Relaxed structures: P21/c Ba2TiO4(10-1) on Cmcm Ta3N5(001)

1 cell of Ba2TiO4(10-1) on 4 of Ta3N5(001), with [010] along [100]; the film is strained by +1.2% and −2.4% in the plane and +0.7% along its normal. The learned potential PET-MAD placed the film on the substrate, for up to three pairs of terminations. DFT then relaxed up to 6 Å on each side of the interface, with the rest of the substrate held and the rest of the film rigid, and the same atoms of each slab alone.

The interface (24 Ba, 100 N, 48 O, 60 Ta and 12 Ti atoms), relaxed in r2SCAN+rVV10:
244
Lattice="-7.7481 0 0 0 -10.2404 0 0 0 57.6" pbc="T T F"
N -5.814 -8.221 7.16
N -1.94 -8.221 7.16
N -3.877 -3.101 7.16
N -0.003 -3.101 7.16
Ta -3.877 -8.779 7.426
Ta -0.003 -8.779 7.426
Ta -5.814 -3.659 7.426
Ta -1.94 -3.659 7.426
N -5.813 -5.424 7.883
N -1.939 -5.424 7.883
N -3.876 -0.303 7.883
N -0.002 -0.303 7.883
Ta -5.812 -7 8.986
Ta -1.938 -7 8.986
Ta -3.875 -1.879 8.986
Ta -0.001 -1.879 8.986
N -3.875 -7.733 9.095
N -0.001 -7.733 9.095
N -5.812 -2.613 9.095
N -1.938 -2.613 9.095
N -5.809 -5.583 10.494
N -1.935 -5.583 10.494
N -7.746 -0.463 10.494
N -3.873 -0.463 10.494
N -5.812 -8.254 10.897
N -1.938 -8.254 10.897
N -3.875 -3.133 10.897
N -0.001 -3.133 10.897
Ta -7.745 -8.86 11.095
Ta -3.872 -8.86 11.095
Ta -5.809 -3.74 11.095
Ta -1.935 -3.74 11.095
Ta -5.811 -6.489 12.307
Ta -1.937 -6.489 12.307
Ta -3.874 -1.369 12.307
Ta 0 -1.369 12.307
N -3.874 -7.083 12.447
N 0 -7.083 12.447
N -5.811 -1.963 12.447
N -1.937 -1.963 12.447
N -3.874 -9.759 12.915
N 0 -9.759 12.915
N -5.811 -4.639 12.915
N -1.937 -4.639 12.915
Ta -3.874 -8.224 14.259
Ta 0 -8.224 14.259
N -5.811 -7.547 14.259
N -1.937 -7.547 14.259
Ta -5.811 -3.104 14.259
Ta -1.937 -3.104 14.259
N -3.874 -2.426 14.259
N 0 -2.426 14.259
N -3.874 -9.759 15.603
N 0 -9.759 15.603
N -5.811 -4.639 15.603
N -1.937 -4.639 15.603
N -3.874 -7.083 16.07
N 0 -7.083 16.07
N -5.811 -1.963 16.07
N -1.937 -1.963 16.07
Ta -5.811 -6.489 16.21
Ta -1.937 -6.489 16.21
Ta -3.874 -1.369 16.21
Ta 0 -1.369 16.21
Ta -3.874 -8.872 17.443
Ta 0 -8.872 17.443
Ta -5.811 -3.752 17.443
Ta -1.937 -3.752 17.443
N -5.811 -8.278 17.583
N -1.937 -8.278 17.583
N -3.874 -3.158 17.583
N 0 -3.158 17.583
N -5.811 -5.602 18.051
N -1.937 -5.602 18.051
N -3.874 -0.482 18.051
N 0 -0.482 18.051
N -3.874 -7.814 19.395
N 0 -7.814 19.395
Ta -5.811 -7.136 19.395
Ta -1.937 -7.136 19.395
N -5.811 -2.694 19.395
N -1.937 -2.694 19.395
Ta -3.874 -2.016 19.395
Ta 0 -2.016 19.395
N -5.811 -5.602 20.739
N -1.937 -5.602 20.739
N -3.874 -0.482 20.739
N 0 -0.482 20.739
N -5.811 -8.278 21.206
N -1.937 -8.278 21.206
N -3.874 -3.158 21.206
N 0 -3.158 21.206
Ta -3.874 -8.872 21.346
Ta 0 -8.872 21.346
Ta -5.811 -3.752 21.346
Ta -1.937 -3.752 21.346
Ta -5.811 -6.489 22.579
Ta -1.937 -6.489 22.579
Ta -3.874 -1.369 22.579
Ta 0 -1.369 22.579
N -3.874 -7.083 22.719
N 0 -7.083 22.719
N -5.811 -1.963 22.719
N -1.937 -1.963 22.719
N -3.874 -9.759 23.187
N 0 -9.759 23.187
N -5.811 -4.639 23.187
N -1.937 -4.639 23.187
Ta -3.874 -8.224 24.531
Ta 0 -8.224 24.531
N -5.811 -7.547 24.531
N -1.937 -7.547 24.531
Ta -5.811 -3.104 24.531
Ta -1.937 -3.104 24.531
N -3.874 -2.426 24.531
N 0 -2.426 24.531
N -3.874 -9.759 25.875
N 0 -9.759 25.875
N -5.811 -4.639 25.875
N -1.937 -4.639 25.875
N -3.874 -7.083 26.342
N 0 -7.083 26.342
N -5.811 -1.963 26.342
N -1.937 -1.963 26.342
Ta -5.811 -6.489 26.482
Ta -1.937 -6.489 26.482
Ta -3.874 -1.369 26.482
Ta 0 -1.369 26.482
Ta -3.873 -8.785 27.635
Ta -0.016 -8.887 27.693
Ta -5.807 -3.698 27.715
Ta -1.911 -3.743 27.729
N -5.85 -8.282 27.764
N -1.937 -8.3 27.762
N -7.736 -3.153 27.833
N -3.839 -3.053 27.856
N -1.926 -5.605 28.305
N -5.829 -5.562 28.363
N -7.729 -0.488 28.357
N -3.875 -0.313 28.668
N -3.932 -7.648 29.413
N -0.044 -7.826 29.632
N -5.77 -2.717 29.625
Ta -5.842 -7.108 29.655
Ta -2.013 -7.112 29.709
N -1.868 -2.812 29.74
Ta -7.727 -2.001 29.827
Ta -3.821 -2.184 29.924
Ta -3.94 -9.515 30.517
N -2.208 -8.801 31.125
N -2.082 -5.87 31.098
Ta -7.745 -9.037 31.241
N -5.715 -8.843 31.179
N -5.846 -6.053 31.243
Ta -5.783 -4.189 31.206
N -7.623 -3.48 31.243
N -3.817 -3.72 31.326
N -0.081 -0.69 31.311
N -3.886 -0.954 31.414
Ta -1.762 -4.045 31.538
O -0.257 -8.331 33.048
Ba -3.776 -6.558 33.092
O -5.621 -4.004 33.109
O -2.165 -2.795 33.101
O -0.836 -5.013 33.183
Ba -2.227 -0.188 33.497
Ti -3.976 -3.158 33.611
Ti -0.014 -6.542 33.788
Ba -7.448 -2.608 33.798
Ba -5.845 -9.489 34.169
O -6.033 -6.681 34.219
O -4.597 -1.643 34.357
O -3.754 -4.277 34.981
O -3.478 -9.038 35.322
O -0.734 -6.593 35.407
O -0.045 -0.525 35.453
O -7.333 -3.319 36.407
O -5.939 -8.437 36.712
Ba -5.868 -5.643 36.66
Ba -0.819 -8.588 36.883
Ba -1.998 -4.735 36.933
Ti -0.298 -1.716 36.857
Ti -4.165 -8.555 36.958
Ba -4.581 -1.855 36.983
O -2.048 -1.895 37.148
O -3.441 -6.967 37.437
O -3.819 -9.726 38.315
O -4.473 -4.098 38.438
O -7.207 -1.253 38.385
O -0.12 -5.863 38.514
O -0.542 -8.63 39.448
O -1.914 -3.459 39.726
Ba -7.079 -3.531 39.846
Ba -1.972 -0.717 39.792
Ti -7.553 -7.021 39.879
Ba -3.21 -7.124 40.043
Ti -3.675 -3.627 40.011
Ba -5.847 -9.933 40.099
O -5.789 -7.182 40.161
O -4.423 -2.023 40.446
O -3.987 -4.794 41.37
O -3.338 -9.404 41.507
O -0.603 -6.548 41.45
O -7.69 -0.919 41.581
O -7.27 -3.691 42.511
O -5.896 -8.76 42.796
Ba -0.73 -8.825 42.912
Ba -5.836 -6.013 42.857
Ti -0.257 -2.081 42.942
Ti -4.134 -8.924 43.078
Ba -4.6 -2.174 43.11
Ba -1.964 -4.989 43.161
O -2.021 -2.239 43.225
O -3.39 -7.315 43.503
O -3.819 -10.08 44.444
O -7.207 -1.608 44.514
O -0.12 -6.217 44.643
O -4.473 -4.452 44.568
O -0.571 -9.002 45.477
Ti -7.545 -7.442 45.957
Ba -7.075 -3.88 45.968
O -1.925 -3.915 46.023
Ba -1.947 -1.042 45.964
Ba -3.177 -7.518 46.138
Ti -3.719 -3.967 46.164
O -5.781 -7.63 46.307
Ba -5.845 -0.102 46.353
O -4.388 -2.352 46.653
O -3.416 -9.68 47.533
O -0.534 -6.98 47.538
O -4.127 -5.154 47.463
O -0.027 -1.478 47.782
O -7.192 -4.284 48.584
Ba -5.886 -6.514 48.751
Ba -1.957 -5.393 48.888
O -5.689 -9.232 49.242
Ti -3.853 -9.1 49.212
Ti -0.079 -2.694 49.165
O -3.464 -7.351 49.336
Ba -4.223 -2.036 49.482
O -1.819 -2.962 49.645
Ba -0.314 -9.957 49.879
O -2.948 -10.202 50.301
O -6.788 -1.886 50.385

The strained slab of P21/c Ba2TiO4(10-1) alone (24 Ba, 48 O and 12 Ti atoms), relaxed in r2SCAN+rVV10:
84
Lattice="-7.7481 0 0 0 -10.2404 0 0 0 32" pbc="T T F"
O -4.864 -3.849 7.1
O -0.958 -5.74 7.164
Ba -3.576 -6.021 7.655
O -2.097 -2.759 7.854
Ba -7.421 -3.676 8.027
O -0.466 -8.597 8.104
Ti -0.066 -6.85 8.256
O -5.979 -6.726 8.258
Ti -3.84 -3.032 8.322
Ba -1.979 -0.313 8.588
Ba -5.803 -9.449 8.72
O -4.506 -1.448 8.896
O -3.902 -4.246 9.707
O -3.408 -8.977 9.923
O -0.522 -6.274 9.933
O -7.57 -0.553 9.998
O -7.286 -3.366 10.815
Ba -5.837 -5.622 11.133
O -5.896 -8.343 11.172
Ba -0.755 -8.419 11.345
Ti -0.204 -1.748 11.304
Ti -4.13 -8.523 11.515
Ba -1.98 -4.671 11.516
Ba -4.593 -1.848 11.513
O -1.996 -1.814 11.456
O -3.354 -6.96 11.991
O -3.81 -9.746 12.832
O -7.199 -1.274 12.901
O -0.111 -5.883 13.03
O -4.464 -4.119 12.955
O -0.533 -8.651 13.964
O -1.905 -3.48 14.243
Ba -1.963 -0.738 14.309
Ti -7.544 -7.042 14.396
Ba -7.071 -3.552 14.363
Ti -3.667 -3.647 14.528
Ba -5.838 -9.953 14.616
Ba -3.201 -7.144 14.559
O -5.78 -7.202 14.678
O -4.414 -2.043 14.963
O -3.978 -4.814 15.886
O -3.329 -9.424 16.024
O -0.594 -6.569 15.967
O -7.681 -0.939 16.097
O -7.261 -3.712 17.028
O -5.887 -8.781 17.312
Ba -0.721 -8.846 17.428
Ba -5.827 -6.033 17.374
Ti -0.248 -2.101 17.459
Ti -4.125 -8.945 17.594
Ba -4.591 -2.194 17.627
Ba -1.955 -5.009 17.678
O -2.012 -2.26 17.742
O -3.381 -7.336 18.02
O -3.81 -10.101 18.961
O -7.199 -1.628 19.031
O -4.464 -4.473 19.084
O -0.111 -6.238 19.16
O -0.562 -9.023 19.994
Ti -7.537 -7.462 20.474
Ba -7.066 -3.9 20.485
O -1.916 -3.935 20.539
Ba -1.938 -1.062 20.481
Ba -3.168 -7.538 20.655
Ti -3.711 -3.988 20.68
O -5.772 -7.65 20.823
Ba -5.836 -0.123 20.87
O -4.379 -2.373 21.17
O -3.407 -9.701 22.05
O -4.119 -5.175 21.98
O -0.525 -7.001 22.055
O -0.018 -1.499 22.299
O -7.183 -4.305 23.101
Ba -5.877 -6.534 23.268
Ba -1.948 -5.414 23.405
Ti -3.844 -9.121 23.729
Ti -0.07 -2.715 23.682
O -5.68 -9.252 23.758
O -3.455 -7.372 23.853
Ba -4.214 -2.057 23.999
O -1.81 -2.982 24.162
Ba -0.305 -9.977 24.396
O -2.939 -10.222 24.818
O -6.779 -1.907 24.902
